Relaxed crystal structures

(HNO3)(XeF2) (Pnma), relaxed in r2SCAN+D4:
{"group": "Pnma", "cell": {"a": 17.392, "b": 5.602, "c": 4.759}, "sites": [["Xe", "4c", 0.0838, 0.25, 0.2136], ["N", "4c", 0.3247, 0.25, 0.1791], ["H", "4c", 0.257, 0.25, 0.4894], ["O", "4c", 0.2677, 0.25, 0.0319], ["O", "4c", 0.3136, 0.25, 0.4637], ["O", "4c", 0.391, 0.25, 0.1068], ["F", "4c", 0.0108, 0.25, 0.8931], ["F", "4c", 0.1615, 0.25, 0.5412]]}

Th(HF)(HNO3)15(XeF2)14(NO3)XeF3 (Cm), relaxed in r2SCAN+D4:
{"group": "Cm", "cell": {"a": 19.082, "b": 11.055, "c": 19.884, "beta": 117.99}, "sites": [["Th", "2a", 0, 0, 0], ["Xe", "2a", 0.0589, 0, 0.5269], ["Xe", "2a", 0.2692, 0, 0.0456], ["Xe", "2a", 0.3108, 0, 0.5273], ["Xe", "2a", 0.5311, 0, 0.0155], ["Xe", "2a", 0.5596, 0, 0.5253], ["Xe", "2a", 0.7802, 0, 0.0171], ["Xe", "2a", 0.8057, 0, 0.522], ["Xe", "4b", 0.0097, 0.2286, 0.177], ["Xe", "4b", 0.245, 0.2424, 0.6958], ["Xe", "4b", 0.2707, 0.257, 0.194], ["Xe", "4b", 0.4979, 0.2539, 0.6907], ["N", "2a", 0.1597, 0, 0.7823], ["N", "2a", 0.2013, 0, 0.2935], ["N", "2a", 0.4149, 0, 0.7772], ["N", "2a", 0.451, 0, 0.2873], ["N", "2a", 0.6592, 0, 0.7805], ["N", "2a", 0.6905, 0, 0.281], ["N", "2a", 0.9016, 0, 0.78], ["N", "2a", 0.9428, 0, 0.2873], ["N", "4b", 0.0929, 0.2367, 0.9262], ["N", "4b", 0.1508, 0.2501, 0.433], ["N", "4b", 0.3487, 0.2568, 0.9348], ["N", "4b", 0.4001, 0.2495, 0.4326], ["H", "2a", 0.0134, 0, 0.8398], ["H", "2a", 0.1569, 0, 0.3609], ["H", "2a", 0.2939, 0, 0.8765], ["H", "2a", 0.4046, 0, 0.3529], ["H", "2a", 0.5247, 0, 0.845], ["H", "2a", 0.6468, 0, 0.3485], ["H", "2a", 0.7702, 0, 0.8436], ["H", "2a", 0.9045, 0, 0.3594], ["H", "4b", 0.0417, 0.2491, 0.3646], ["H", "4b", 0.1422, 0.2483, 0.864], ["H", "4b", 0.2895, 0.2504, 0.3668], ["H", "4b", 0.3983, 0.2739, 0.8693], ["O", "2a", 0.0091, 0, 0.341], ["O", "2a", 0.1077, 0, 0.7144], ["O", "2a", 0.1356, 0, 0.3046], ["O", "2a", 0.1429, 0, 0.8355], ["O", "2a", 0.1867, 0, 0.2279], ["O", "2a", 0.2324, 0, 0.7965], ["O", "2a", 0.2658, 0, 0.3499], ["O", "2a", 0.3654, 0, 0.7112], ["O", "2a", 0.3842, 0, 0.2969], ["O", "2a", 0.4052, 0, 0.833], ["O", "2a", 0.4384, 0, 0.2223], ["O", "2a", 0.492, 0, 0.7889], ["O", "2a", 0.5145, 0, 0.345], ["O", "2a", 0.6073, 0, 0.716], ["O", "2a", 0.6252, 0, 0.2923], ["O", "2a", 0.654, 0, 0.839], ["O", "2a", 0.6759, 0, 0.215], ["O", "2a", 0.7349, 0, 0.7883], ["O", "2a", 0.755, 0, 0.3371], ["O", "2a", 0.8461, 0, 0.7175], ["O", "2a", 0.8803, 0, 0.3027], ["O", "2a", 0.8973, 0, 0.8404], ["O", "2a", 0.9243, 0, 0.2203], ["O", "2a", 0.9734, 0, 0.7838], ["O", "4b", 0.0299, 0.2357, 0.8681], ["O", "4b", 0.0736, 0.2488, 0.4204], ["O", "4b", 0.1028, 0.2258, 0.9908], ["O", "4b", 0.1598, 0.251, 0.9198], ["O", "4b", 0.161, 0.2503, 0.3771], ["O", "4b", 0.1997, 0.251, 0.499], ["O", "4b", 0.2874, 0.2469, 0.8774], ["O", "4b", 0.3242, 0.2514, 0.4227], ["O", "4b", 0.3634, 0.2499, 0.9999], ["O", "4b", 0.4081, 0.2489, 0.3754], ["O", "4b", 0.417, 0.2855, 0.925], ["O", "4b", 0.4509, 0.2487, 0.4978], ["F", "2a", 0.0556, 0, 0.9254], ["F", "2a", 0.1168, 0, 0.0813], ["F", "2a", 0.1745, 0, 0.5957], ["F", "2a", 0.1901, 0, 0.4528], ["F", "2a", 0.3413, 0, 0.9274], ["F", "2a", 0.4266, 0, 0.596], ["F", "2a", 0.4403, 0, 0.4482], ["F", "2a", 0.4886, 0, 0.089], ["F", "2a", 0.5789, 0, 0.9413], ["F", "2a", 0.6747, 0, 0.5982], ["F", "2a", 0.686, 0, 0.4451], ["F", "2a", 0.7277, 0, 0.0811], ["F", "2a", 0.8361, 0, 0.9448], ["F", "2a", 0.9208, 0, 0.5946], ["F", "2a", 0.938, 0, 0.4503], ["F", "2a", 0.9578, 0, 0.0823], ["F", "4b", 0.0335, 0.2029, 0.0876], ["F", "4b", 0.1155, 0.2544, 0.7715], ["F", "4b", 0.1313, 0.2428, 0.6194], ["F", "4b", 0.2274, 0.2465, 0.271], ["F", "4b", 0.315, 0.2754, 0.1221], ["F", "4b", 0.3636, 0.2503, 0.7764], ["F", "4b", 0.383, 0.2558, 0.6161], ["F", "4b", 0.4848, 0.2485, 0.2641]]}

GeXe15N16H16O48F32 (Cm), relaxed in r2SCAN+D4:
{"group": "Cm", "cell": {"a": 19.151, "b": 11.129, "c": 19.78, "beta": 118.29}, "sites": [["Ge", "2a", 0, 0, 0], ["Xe", "2a", 0.0187, 0, 0.5184], ["Xe", "2a", 0.2695, 0, 0.5205], ["Xe", "2a", 0.2961, 0, 0.0247], ["Xe", "2a", 0.5187, 0, 0.5189], ["Xe", "2a", 0.5375, 0, 0.0197], ["Xe", "2a", 0.7684, 0, 0.5158], ["Xe", "2a", 0.7804, 0, 0.0171], ["Xe", "4b", 0.0571, 0.2413, 0.8544], ["Xe", "4b", 0.0798, 0.2469, 0.3506], ["Xe", "4b", 0.3068, 0.2491, 0.8505], ["Xe", "4b", 0.3286, 0.2496, 0.3503], ["N", "2a", 0.1308, 0, 0.7601], ["N", "2a", 0.1768, 0, 0.2656], ["N", "2a", 0.3809, 0, 0.761], ["N", "2a", 0.428, 0, 0.2654], ["N", "2a", 0.6272, 0, 0.7597], ["N", "2a", 0.67, 0, 0.2601], ["N", "2a", 0.8765, 0, 0.7543], ["N", "2a", 0.9173, 0, 0.259], ["N", "4b", 0.1794, 0.2502, 0.6101], ["N", "4b", 0.2156, 0.2459, 0.1092], ["N", "4b", 0.43, 0.2497, 0.611], ["N", "4b", 0.4682, 0.2561, 0.1099], ["H", "2a", 0.0693, 0, 0.1902], ["H", "2a", 0.1725, 0, 0.6906], ["H", "2a", 0.3176, 0, 0.2], ["H", "2a", 0.4244, 0, 0.6931], ["H", "2a", 0.5591, 0, 0.1951], ["H", "2a", 0.6715, 0, 0.6922], ["H", "2a", 0.8064, 0, 0.193], ["H", "2a", 0.9198, 0, 0.6859], ["H", "4b", 0.0399, 0.2493, 0.6796], ["H", "4b", 0.1721, 0.2435, 0.1769], ["H", "4b", 0.2897, 0.2495, 0.6774], ["H", "4b", 0.4252, 0.2522, 0.1783], ["O", "2a", 0.0656, 0, 0.704], ["O", "2a", 0.0984, 0, 0.2473], ["O", "2a", 0.1468, 0, 0.8268], ["O", "2a", 0.1922, 0, 0.2129], ["O", "2a", 0.195, 0, 0.7474], ["O", "2a", 0.2222, 0, 0.3336], ["O", "2a", 0.3163, 0, 0.7043], ["O", "2a", 0.353, 0, 0.2565], ["O", "2a", 0.3956, 0, 0.8274], ["O", "2a", 0.4349, 0, 0.2074], ["O", "2a", 0.446, 0, 0.7497], ["O", "2a", 0.4799, 0, 0.331], ["O", "2a", 0.563, 0, 0.7024], ["O", "2a", 0.5946, 0, 0.2513], ["O", "2a", 0.6413, 0, 0.8257], ["O", "2a", 0.6767, 0, 0.2021], ["O", "2a", 0.6928, 0, 0.7488], ["O", "2a", 0.7217, 0, 0.3258], ["O", "2a", 0.8116, 0, 0.698], ["O", "2a", 0.8416, 0, 0.2493], ["O", "2a", 0.8919, 0, 0.8208], ["O", "2a", 0.925, 0, 0.2015], ["O", "2a", 0.9413, 0, 0.7427], ["O", "2a", 0.9685, 0, 0.3249], ["O", "4b", 0.0066, 0.2496, 0.623], ["O", "4b", 0.0328, 0.2487, 0.1661], ["O", "4b", 0.1288, 0.2506, 0.544], ["O", "4b", 0.1504, 0.2443, 0.1204], ["O", "4b", 0.171, 0.2499, 0.6673], ["O", "4b", 0.2011, 0.2475, 0.043], ["O", "4b", 0.2554, 0.2499, 0.6209], ["O", "4b", 0.2802, 0.2465, 0.166], ["O", "4b", 0.3803, 0.2491, 0.5446], ["O", "4b", 0.4034, 0.2553, 0.1216], ["O", "4b", 0.4205, 0.2498, 0.6675], ["O", "4b", 0.453, 0.2617, 0.0433], ["F", "2a", 0.0166, 0, 0.0987], ["F", "2a", 0.1, 0, 0.0221], ["F", "2a", 0.1383, 0, 0.5963], ["F", "2a", 0.1539, 0, 0.4488], ["F", "2a", 0.2614, 0, 0.1076], ["F", "2a", 0.3328, 0, 0.9458], ["F", "2a", 0.3892, 0, 0.5975], ["F", "2a", 0.4036, 0, 0.4456], ["F", "2a", 0.496, 0, 0.0983], ["F", "2a", 0.5791, 0, 0.9448], ["F", "2a", 0.6381, 0, 0.5971], ["F", "2a", 0.6534, 0, 0.4435], ["F", "2a", 0.742, 0, 0.098], ["F", "2a", 0.8202, 0, 0.9408], ["F", "2a", 0.8883, 0, 0.5935], ["F", "2a", 0.9035, 0, 0.4457], ["F", "4b", 0.0139, 0.2331, 0.9283], ["F", "4b", 0.0992, 0.2485, 0.7763], ["F", "4b", 0.1951, 0.2469, 0.4236], ["F", "4b", 0.2089, 0.25, 0.2743], ["F", "4b", 0.2639, 0.2482, 0.9242], ["F", "4b", 0.3499, 0.2499, 0.7726], ["F", "4b", 0.4443, 0.2497, 0.4222], ["F", "4b", 0.4602, 0.2511, 0.2732]]}

TaXe15N16H16O48F32 (Cm), relaxed in r2SCAN+D4:
{"group": "Cm", "cell": {"a": 19.279, "b": 11.172, "c": 19.838, "beta": 117.59}, "sites": [["Ta", "2a", 0.5, 0, 0], ["Xe", "2a", 0.0367, 0, 0.069], ["Xe", "2a", 0.044, 0, 0.5626], ["Xe", "2a", 0.2775, 0, 0.0634], ["Xe", "2a", 0.2951, 0, 0.5686], ["Xe", "2a", 0.543, 0, 0.5629], ["Xe", "2a", 0.7852, 0, 0.0597], ["Xe", "2a", 0.7947, 0, 0.5643], ["Xe", "4b", 0.0689, 0.2487, 0.3964], ["Xe", "4b", 0.085, 0.2436, 0.8911], ["Xe", "4b", 0.3225, 0.2445, 0.3985], ["Xe", "4b", 0.3228, 0.2702, 0.8957], ["N", "2a", 0.144, 0, 0.3086], ["N", "2a", 0.1694, 0, 0.8002], ["N", "2a", 0.3953, 0, 0.3045], ["N", "2a", 0.4136, 0, 0.806], ["N", "2a", 0.6483, 0, 0.3194], ["N", "2a", 0.6577, 0, 0.8023], ["N", "2a", 0.8858, 0, 0.3042], ["N", "2a", 0.9198, 0, 0.8019], ["N", "4b", 0.1996, 0.2674, 0.1609], ["N", "4b", 0.2224, 0.2493, 0.6542], ["N", "4b", 0.4503, 0.2462, 0.156], ["N", "4b", 0.4694, 0.2512, 0.6513], ["H", "2a", 0.0607, 0, 0.7328], ["H", "2a", 0.1864, 0, 0.2395], ["H", "2a", 0.3053, 0, 0.7433], ["H", "2a", 0.4324, 0, 0.2316], ["H", "2a", 0.551, 0, 0.7285], ["H", "2a", 0.7117, 0, 0.2696], ["H", "2a", 0.8114, 0, 0.7345], ["H", "2a", 0.9298, 0, 0.2354], ["H", "4b", 0.0581, 0.2555, 0.2256], ["H", "4b", 0.1753, 0.2531, 0.72], ["H", "4b", 0.3075, 0.247, 0.2268], ["H", "4b", 0.4295, 0.252, 0.722], ["O", "2a", 0.0801, 0, 0.2532], ["O", "2a", 0.0936, 0, 0.7888], ["O", "2a", 0.1593, 0, 0.3747], ["O", "2a", 0.179, 0, 0.7438], ["O", "2a", 0.2082, 0, 0.2957], ["O", "2a", 0.2181, 0, 0.8657], ["O", "2a", 0.3299, 0, 0.2511], ["O", "2a", 0.3414, 0, 0.7995], ["O", "2a", 0.4137, 0, 0.3713], ["O", "2a", 0.4224, 0, 0.7501], ["O", "2a", 0.4568, 0, 0.288], ["O", "2a", 0.4673, 0, 0.8717], ["O", "2a", 0.5802, 0, 0.785], ["O", "2a", 0.5924, 0, 0.2572], ["O", "2a", 0.6505, 0, 0.381], ["O", "2a", 0.6734, 0, 0.7499], ["O", "2a", 0.7019, 0, 0.8696], ["O", "2a", 0.7217, 0, 0.3225], ["O", "2a", 0.8214, 0, 0.2484], ["O", "2a", 0.8444, 0, 0.7907], ["O", "2a", 0.8998, 0, 0.37], ["O", "2a", 0.9297, 0, 0.7456], ["O", "2a", 0.9494, 0, 0.2923], ["O", "2a", 0.9689, 0, 0.8676], ["O", "4b", 0.0267, 0.2526, 0.1695], ["O", "4b", 0.0339, 0.2486, 0.706], ["O", "4b", 0.1495, 0.2677, 0.0958], ["O", "4b", 0.1569, 0.2537, 0.6635], ["O", "4b", 0.1923, 0.2846, 0.2179], ["O", "4b", 0.2104, 0.2488, 0.5889], ["O", "4b", 0.2735, 0.2452, 0.1709], ["O", "4b", 0.2852, 0.2463, 0.7113], ["O", "4b", 0.403, 0.248, 0.0897], ["O", "4b", 0.4064, 0.2504, 0.6657], ["O", "4b", 0.4385, 0.2431, 0.2109], ["O", "4b", 0.4531, 0.2515, 0.585], ["F", "2a", 0.0887, 0, 0.4903], ["F", "2a", 0.1541, 0, 0.1457], ["F", "2a", 0.1628, 0, 0.9947], ["F", "2a", 0.2534, 0, 0.6477], ["F", "2a", 0.3379, 0, 0.4949], ["F", "2a", 0.3927, 0, 0.9716], ["F", "2a", 0.3956, 0, 0.1368], ["F", "2a", 0.4948, 0, 0.6371], ["F", "2a", 0.5381, 0, 0.103], ["F", "2a", 0.5909, 0, 0.4937], ["F", "2a", 0.5974, 0, 0.9987], ["F", "2a", 0.7518, 0, 0.6424], ["F", "2a", 0.838, 0, 0.4911], ["F", "2a", 0.9163, 0, 0.1524], ["F", "2a", 0.9235, 0, 0.9964], ["F", "2a", 0.9999, 0, 0.6393], ["F", "4b", 0.0234, 0.2477, 0.4679], ["F", "4b", 0.115, 0.251, 0.3211], ["F", "4b", 0.192, 0.2513, 0.8049], ["F", "4b", 0.198, 0.2416, 0.9635], ["F", "4b", 0.277, 0.245, 0.4699], ["F", "4b", 0.3662, 0.2468, 0.3209], ["F", "4b", 0.4666, 0.2494, 0.8166], ["F", "4b", 0.4914, 0.1656, 0.98]]}

AlO(HNO3)13(XeF2)16(NO3)2(OH)·H2O (Cm), relaxed in r2SCAN+D4:
{"group": "Cm", "cell": {"a": 19.381, "b": 11.119, "c": 20.037, "beta": 118.64}, "sites": [["Al", "2a", 0, 0, 0], ["Xe", "2a", 0.0869, 0, 0.2508], ["Xe", "2a", 0.1154, 0, 0.7396], ["Xe", "2a", 0.3509, 0, 0.2467], ["Xe", "2a", 0.3618, 0, 0.7449], ["Xe", "2a", 0.5887, 0, 0.2418], ["Xe", "2a", 0.6031, 0, 0.7412], ["Xe", "2a", 0.8321, 0, 0.2429], ["Xe", "2a", 0.834, 0, 0.7306], ["Xe", "4b", 0.1274, 0.2498, 0.5725], ["Xe", "4b", 0.1447, 0.2268, 0.0739], ["Xe", "4b", 0.3775, 0.2495, 0.5736], ["Xe", "4b", 0.396, 0.2528, 0.0734], ["N", "2a", 0.2014, 0, 0.4876], ["N", "2a", 0.2443, 0, 0.9824], ["N", "2a", 0.4504, 0, 0.4836], ["N", "2a", 0.4878, 0, 0.9805], ["N", "2a", 0.6963, 0, 0.4807], ["N", "2a", 0.7299, 0, 0.9821], ["N", "2a", 0.9469, 0, 0.4834], ["N", "4b", 0.0012, 0.249, 0.3346], ["N", "4b", 0.0331, 0.2348, 0.8257], ["N", "4b", 0.2508, 0.249, 0.3332], ["N", "4b", 0.2834, 0.2482, 0.8317], ["H", "2a", 0.136, 0, 0.9116], ["H", "2a", 0.2406, 0, 0.4175], ["H", "2a", 0.3781, 0, 0.915], ["H", "2a", 0.497, 0, 0.4193], ["H", "2a", 0.6204, 0, 0.9157], ["H", "2a", 0.7403, 0, 0.4146], ["H", "2a", 0.8597, 0, 0.9389], ["H", "2a", 0.9865, 0, 0.4138], ["H", "4b", 0.1104, 0.2511, 0.4029], ["H", "4b", 0.2443, 0.2554, 0.9019], ["H", "4b", 0.3599, 0.248, 0.4024], ["H", "4b", 0.4933, 0.4259, 0.8799], ["O", "2a", 0.0047, 0, 0.9111], ["O", "2a", 0.0098, 0, 0.47], ["O", "2a", 0.0788, 0, 0.0933], ["O", "2a", 0.1362, 0, 0.4327], ["O", "2a", 0.1675, 0, 0.968], ["O", "2a", 0.2185, 0, 0.5539], ["O", "2a", 0.255, 0, 0.9276], ["O", "2a", 0.2641, 0, 0.474], ["O", "2a", 0.2922, 0, 0.0487], ["O", "2a", 0.3873, 0, 0.426], ["O", "2a", 0.413, 0, 0.971], ["O", "2a", 0.4631, 0, 0.5485], ["O", "2a", 0.4949, 0, 0.9236], ["O", "2a", 0.5165, 0, 0.475], ["O", "2a", 0.539, 0, 0.046], ["O", "2a", 0.6325, 0, 0.4239], ["O", "2a", 0.6546, 0, 0.9717], ["O", "2a", 0.7102, 0, 0.546], ["O", "2a", 0.7371, 0, 0.9251], ["O", "2a", 0.7613, 0, 0.4705], ["O", "2a", 0.7804, 0, 0.0475], ["O", "2a", 0.8818, 0, 0.4282], ["O", "2a", 0.9071, 0, 0.9867], ["O", "2a", 0.9638, 0, 0.5495], ["O", "4b", 0.027, 0.2559, 0.7627], ["O", "4b", 0.0769, 0.2507, 0.3467], ["O", "4b", 0.096, 0.2491, 0.8848], ["O", "4b", 0.2019, 0.248, 0.2671], ["O", "4b", 0.2207, 0.2514, 0.8458], ["O", "4b", 0.2408, 0.2518, 0.3885], ["O", "4b", 0.2653, 0.2419, 0.7652], ["O", "4b", 0.3269, 0.2467, 0.3461], ["O", "4b", 0.3486, 0.2515, 0.886], ["O", "4b", 0.4518, 0.2524, 0.2686], ["O", "4b", 0.4738, 0.3023, 0.8297], ["O", "4b", 0.4917, 0.2509, 0.3902], ["F", "2a", 0.0764, 0, 0.8193], ["F", "2a", 0.1541, 0, 0.6646], ["F", "2a", 0.2064, 0, 0.3269], ["F", "2a", 0.2375, 0, 0.1724], ["F", "2a", 0.3192, 0, 0.8215], ["F", "2a", 0.4035, 0, 0.6718], ["F", "2a", 0.4685, 0, 0.3252], ["F", "2a", 0.4742, 0, 0.1692], ["F", "2a", 0.5625, 0, 0.8188], ["F", "2a", 0.6429, 0, 0.666], ["F", "2a", 0.7069, 0, 0.3192], ["F", "2a", 0.7173, 0, 0.1715], ["F", "2a", 0.7917, 0, 0.8057], ["F", "2a", 0.8841, 0, 0.6636], ["F", "2a", 0.9507, 0, 0.3195], ["F", "2a", 0.9729, 0, 0.1777], ["F", "4b", 0.011, 0.2466, 0.1444], ["F", "4b", 0.0238, 0.1696, 0.0045], ["F", "4b", 0.0837, 0.2474, 0.644], ["F", "4b", 0.1704, 0.2513, 0.496], ["F", "4b", 0.2551, 0.2711, 0.1354], ["F", "4b", 0.2773, 0.25, 0.997], ["F", "4b", 0.3351, 0.2467, 0.6461], ["F", "4b", 0.4191, 0.2507, 0.496]]}

VXe15N16H16O48F32 (Cm), relaxed in r2SCAN:
{"group": "Cm", "cell": {"a": 19.556, "b": 11.298, "c": 20.154, "beta": 117.98}, "sites": [["V", "2a", 0.5, 0, 0], ["Xe", "2a", 0.0021, 0, 0.4847], ["Xe", "2a", 0.0116, 0, 0.9749], ["Xe", "2a", 0.2516, 0, 0.4829], ["Xe", "2a", 0.2577, 0, 0.988], ["Xe", "2a", 0.5016, 0, 0.4844], ["Xe", "2a", 0.7538, 0, 0.4842], ["Xe", "2a", 0.7795, 0, 0.982], ["Xe", "4b", 0.2195, 0.2435, 0.1503], ["Xe", "4b", 0.2257, 0.2512, 0.649], ["Xe", "4b", 0.4642, 0.252, 0.1586], ["Xe", "4b", 0.4793, 0.2503, 0.6515], ["N", "2a", 0.1262, 0, 0.2455], ["N", "2a", 0.1627, 0, 0.7445], ["N", "2a", 0.3825, 0, 0.2465], ["N", "2a", 0.4064, 0, 0.7341], ["N", "2a", 0.6304, 0, 0.2493], ["N", "2a", 0.6594, 0, 0.7391], ["N", "2a", 0.8768, 0, 0.2468], ["N", "2a", 0.907, 0, 0.7371], ["N", "4b", 0.0751, 0.2496, 0.3962], ["N", "4b", 0.0972, 0.2568, 0.8902], ["N", "4b", 0.3232, 0.2496, 0.3939], ["N", "4b", 0.3464, 0.244, 0.885], ["H", "2a", 0.1173, 0, 0.8103], ["H", "2a", 0.2336, 0, 0.3118], ["H", "2a", 0.3564, 0, 0.7945], ["H", "2a", 0.4891, 0, 0.3172], ["H", "2a", 0.625, 0, 0.812], ["H", "2a", 0.7382, 0, 0.3135], ["H", "2a", 0.8628, 0, 0.8028], ["H", "2a", 0.9842, 0, 0.3144], ["H", "4b", 0.1164, 0.2495, 0.3284], ["H", "4b", 0.2395, 0.2534, 0.8178], ["H", "4b", 0.3673, 0.2494, 0.3275], ["H", "4b", 0.4905, 0.2464, 0.8207], ["O", "2a", 0.0773, 0, 0.1806], ["O", "2a", 0.0986, 0, 0.7546], ["O", "2a", 0.1171, 0, 0.3011], ["O", "2a", 0.1497, 0, 0.6798], ["O", "2a", 0.2008, 0, 0.2564], ["O", "2a", 0.2257, 0, 0.8005], ["O", "2a", 0.3369, 0, 0.1805], ["O", "2a", 0.3387, 0, 0.7405], ["O", "2a", 0.3694, 0, 0.2996], ["O", "2a", 0.3957, 0, 0.6704], ["O", "2a", 0.4586, 0, 0.2616], ["O", "2a", 0.4667, 0, 0.7919], ["O", "2a", 0.5803, 0, 0.1848], ["O", "2a", 0.5995, 0, 0.7562], ["O", "2a", 0.6227, 0, 0.3056], ["O", "2a", 0.6402, 0, 0.6729], ["O", "2a", 0.7041, 0, 0.2583], ["O", "2a", 0.7246, 0, 0.7915], ["O", "2a", 0.8291, 0, 0.1816], ["O", "2a", 0.8424, 0, 0.7476], ["O", "2a", 0.8668, 0, 0.3018], ["O", "2a", 0.8934, 0, 0.6724], ["O", "2a", 0.9521, 0, 0.259], ["O", "2a", 0.9695, 0, 0.7931], ["O", "4b", 0.0117, 0.2501, 0.3413], ["O", "4b", 0.0213, 0.2532, 0.8762], ["O", "4b", 0.0903, 0.2493, 0.4614], ["O", "4b", 0.1087, 0.2592, 0.8362], ["O", "4b", 0.1383, 0.2494, 0.3838], ["O", "4b", 0.1438, 0.2569, 0.9558], ["O", "4b", 0.2603, 0.2506, 0.3383], ["O", "4b", 0.2721, 0.2552, 0.8733], ["O", "4b", 0.337, 0.2492, 0.4589], ["O", "4b", 0.3561, 0.2345, 0.8299], ["O", "4b", 0.3872, 0.2489, 0.3832], ["O", "4b", 0.395, 0.2444, 0.9501], ["F", "2a", 0.0438, 0, 0.4079], ["F", "2a", 0.1229, 0, 0.0493], ["F", "2a", 0.1293, 0, 0.8935], ["F", "2a", 0.2106, 0, 0.5563], ["F", "2a", 0.2925, 0, 0.4055], ["F", "2a", 0.4176, 0, 0.9136], ["F", "2a", 0.4398, 0, 0.0429], ["F", "2a", 0.4576, 0, 0.5553], ["F", "2a", 0.546, 0, 0.4097], ["F", "2a", 0.5564, 0, 0.9546], ["F", "2a", 0.6649, 0, 0.9045], ["F", "2a", 0.7112, 0, 0.5565], ["F", "2a", 0.7961, 0, 0.408], ["F", "2a", 0.8916, 0, 0.0559], ["F", "2a", 0.8959, 0, 0.8977], ["F", "2a", 0.9606, 0, 0.5577], ["F", "4b", 0.0233, 0.2492, 0.5807], ["F", "4b", 0.0423, 0.3713, 0.0448], ["F", "4b", 0.0804, 0.2493, 0.2338], ["F", "4b", 0.183, 0.2514, 0.7256], ["F", "4b", 0.2695, 0.2506, 0.5781], ["F", "4b", 0.3493, 0.2503, 0.2411], ["F", "4b", 0.3525, 0.2516, 0.0849], ["F", "4b", 0.4346, 0.2492, 0.7263]]}

[BO2(OH)](HNO3)15(XeF2)16 (Cm), relaxed in r2SCAN+D4:
{"group": "Cm", "cell": {"a": 19.154, "b": 11.235, "c": 19.733, "beta": 118.66}, "sites": [["B", "2a", 0, 0, 0], ["Xe", "2a", 0.1179, 0, 0.2363], ["Xe", "2a", 0.1331, 0, 0.7393], ["Xe", "2a", 0.3692, 0, 0.2399], ["Xe", "2a", 0.3828, 0, 0.7388], ["Xe", "2a", 0.6157, 0, 0.2386], ["Xe", "2a", 0.6321, 0, 0.7396], ["Xe", "2a", 0.8642, 0, 0.2373], ["Xe", "2a", 0.88, 0, 0.742], ["Xe", "4b", 0.0747, 0.2504, 0.9058], ["Xe", "4b", 0.0924, 0.2487, 0.4054], ["Xe", "4b", 0.3244, 0.2484, 0.9059], ["Xe", "4b", 0.3429, 0.25, 0.4063], ["N", "2a", 0.0213, 0, 0.4979], ["N", "2a", 0.2421, 0, 0.9999], ["N", "2a", 0.2711, 0, 0.4969], ["N", "2a", 0.4856, 0, 0.9973], ["N", "2a", 0.5227, 0, 0.498], ["N", "2a", 0.7292, 0, 0.9964], ["N", "2a", 0.7725, 0, 0.4983], ["N", "4b", 0.187, 0.2508, 0.1478], ["N", "4b", 0.2211, 0.2498, 0.6471], ["N", "4b", 0.4359, 0.2513, 0.1464], ["N", "4b", 0.4714, 0.2505, 0.6477], ["H", "2a", 0.1152, 0, 0.0597], ["H", "2a", 0.2285, 0, 0.5658], ["H", "2a", 0.3531, 0, 0.0655], ["H", "2a", 0.4788, 0, 0.5656], ["H", "2a", 0.5966, 0, 0.0637], ["H", "2a", 0.7273, 0, 0.5649], ["H", "2a", 0.8404, 0, 0.0614], ["H", "2a", 0.9782, 0, 0.5663], ["H", "4b", 0.1103, 0.2495, 0.5791], ["H", "4b", 0.23, 0.2492, 0.0794], ["H", "4b", 0.3606, 0.2509, 0.58], ["H", "4b", 0.4782, 0.2519, 0.0774], ["O", "2a", 0.0061, 0, 0.4312], ["O", "2a", 0.0716, 0, 0.0069], ["O", "2a", 0.0864, 0, 0.555], ["O", "2a", 0.1897, 0, 0.934], ["O", "2a", 0.2063, 0, 0.5088], ["O", "2a", 0.2363, 0, 0.0586], ["O", "2a", 0.2554, 0, 0.4301], ["O", "2a", 0.3175, 0, 0.0089], ["O", "2a", 0.3363, 0, 0.5538], ["O", "2a", 0.4338, 0, 0.9311], ["O", "2a", 0.4573, 0, 0.5087], ["O", "2a", 0.4788, 0, 0.0554], ["O", "2a", 0.5082, 0, 0.4315], ["O", "2a", 0.5612, 0, 0.007], ["O", "2a", 0.5875, 0, 0.5555], ["O", "2a", 0.6766, 0, 0.9305], ["O", "2a", 0.7064, 0, 0.5081], ["O", "2a", 0.7232, 0, 0.055], ["O", "2a", 0.7586, 0, 0.4321], ["O", "2a", 0.804, 0, 0.0048], ["O", "2a", 0.8368, 0, 0.5563], ["O", "2a", 0.9221, 0, 0.9456], ["O", "2a", 0.9555, 0, 0.0369], ["O", "2a", 0.9563, 0, 0.5094], ["O", "4b", 0.0006, 0.2462, 0.1344], ["O", "4b", 0.0225, 0.2496, 0.7142], ["O", "4b", 0.122, 0.25, 0.0908], ["O", "4b", 0.1449, 0.2495, 0.636], ["O", "4b", 0.2023, 0.2523, 0.2145], ["O", "4b", 0.2294, 0.2501, 0.5898], ["O", "4b", 0.252, 0.2497, 0.1364], ["O", "4b", 0.272, 0.2498, 0.7137], ["O", "4b", 0.3707, 0.2482, 0.0896], ["O", "4b", 0.3953, 0.2511, 0.6369], ["O", "4b", 0.4516, 0.2525, 0.2132], ["O", "4b", 0.4795, 0.2503, 0.5903], ["F", "2a", 0.0127, 0, 0.6625], ["F", "2a", 0.0686, 0, 0.3047], ["F", "2a", 0.1666, 0, 0.1634], ["F", "2a", 0.2492, 0, 0.8113], ["F", "2a", 0.2626, 0, 0.661], ["F", "2a", 0.3252, 0, 0.3128], ["F", "2a", 0.413, 0, 0.1626], ["F", "2a", 0.4987, 0, 0.8115], ["F", "2a", 0.5122, 0, 0.6611], ["F", "2a", 0.5735, 0, 0.313], ["F", "2a", 0.6577, 0, 0.1601], ["F", "2a", 0.7478, 0, 0.8132], ["F", "2a", 0.7614, 0, 0.6613], ["F", "2a", 0.8231, 0, 0.3125], ["F", "2a", 0.9039, 0, 0.157], ["F", "2a", 0.9946, 0, 0.8203], ["F", "4b", 0.0498, 0.2493, 0.4837], ["F", "4b", 0.1357, 0.2484, 0.332], ["F", "4b", 0.1947, 0.2503, 0.9834], ["F", "4b", 0.2081, 0.2496, 0.8337], ["F", "4b", 0.3, 0.25, 0.4843], ["F", "4b", 0.3864, 0.2502, 0.333], ["F", "4b", 0.4448, 0.2456, 0.9825], ["F", "4b", 0.4585, 0.2498, 0.8332]]}
